Cs4MgP2 (R-3m)

Cs4MgP2 was built from Cs4BeAs2 (R-3m; itself a constructed crystal) by replacing Be by Mg, then replacing As by P.

Structure relaxed by HSE06 in the program VASP. Also run on that structure: G0W0@r2SCAN (VASP). Relaxed separately: r2SCAN (VASP).

Computing times, on virtual CPUs of a shared Intel Xeon server
Method | k-points | One run
HSE06 (VASP) | 2×2×2 | not given
r2SCAN (VASP) | 5×5×5 | not given
r2SCAN+D3(BJ) (GPAW) | 5×5×5 | 11 min on 4 CPUs
MN15-L (VASP) | 5×5×5 | not given
r2SCANh (VASP) | 3×3×3 | not given
G0W0@r2SCAN (VASP) | 3×3×3 | not given
evGW0@r2SCAN (VASP) | 3×3×3 | not given
One run is the wall time to compute the 7-atom cell from scratch, at fixed geometry with those k-points, plus any analysis of its bands, orbitals and charges, which differs between methods. Semilocal runs correct the energies, forces and stresses of HSE06 (VASP) and r2SCANh (VASP) for a coarse k-mesh, and a single run's time leaves them out.

The G0W0@r2SCAN k-mesh misses a band edge, which was reached by a step of 0.08 eV along the r2SCAN bands. The formation energy's elemental references include orthorhombic P. The HSE06 k-mesh is coarse, which can put its gap about 0.1 eV off.

Method | Band gap (eV) | Formation energy (eV/atom) | Volume per atom (Å³) | Bulk modulus (GPa)
HSE06 | 1.13 | −0.348 | 46.23 | 12
G0W0@r2SCAN | 1.47 | n/a | n/a | n/a
r2SCAN | 0.81 | −0.451 | 46.38 | 13

In HSE06 the gap is indirect; the valence edge is mainly P p; the conduction edge is mainly Cs s and P s. The self-consistent evGW0@r2SCAN in the program VASP gives a band gap of 1.58 eV. MN15-L typically makes a semiconductor's gap 0.5 eV too narrow. MN15-L in the program VASP disagrees on the band gap, giving 0.20 eV. The machine-learned potential PET-OMAD-S+D3(BJ) disagrees on the volume per atom, giving 41.04 Å³.

At 0 K, PBEsol in the program GPAW finds no imaginary vibration at the zone centre.

data_Cs4MgP2
_symmetry_space_group_name_H-M 'R-3m'
_symmetry_Int_Tables_number 166
_cell_length_a 6.277
_cell_length_b 6.277
_cell_length_c 28.452
_cell_angle_alpha 90
_cell_angle_beta 90
_cell_angle_gamma 120
loop_
_atom_site_label
_atom_site_fract_x
_atom_site_fract_y
_atom_site_fract_z
Mg1 0 0 0
P1 0 0 0.0836
Cs1 0 0 0.2087
Cs2 0 0 0.389